Relaxed crystal structures

MnPdO3 (R-3), relaxed in r2SCAN+U:
{"group": "R-3", "cell": {"a": 5.016, "c": 14.644}, "sites": [["Pd", "6c", 0, 0, 0.3577], ["Mn", "6c", 0, 0, 0.159], ["O", "18f", 0.32, 0.0324, 0.2386]]}

MnReO4 (P-1), relaxed in r2SCAN+U:
{"group": "P-1", "cell": {"a": 4.751, "b": 5.618, "c": 5.143, "alpha": 92.06, "beta": 93.07, "gamma": 90.18}, "sites": [["Mn", "2i", 0.5041, 0.6719, 0.2483], ["Re", "2i", -0.0148, 0.1657, 0.2564], ["O", "2i", 0.1951, 0.1107, 0.9245], ["O", "2i", 0.7818, 0.1111, 0.5538], ["O", "2i", 0.2586, 0.3594, 0.3855], ["O", "2i", 0.7356, 0.3731, 0.1047]]}

Mn3OsO6 (R3), relaxed in r2SCAN+U:
{"group": "R3", "cell": {"a": 5.191, "c": 14.116}, "sites": [["Os", "3a", 0, 0, 0.16], ["Mn", "3a", 0, 0, 0.3631], ["Mn", "3a", 0, 0, 0.6457], ["Mn", "3a", 0, 0, 0.8517], ["O", "9b", 0.3005, 0.0078, 0.2505], ["O", "9b", 0.3438, 0.3141, 0.0909]]}
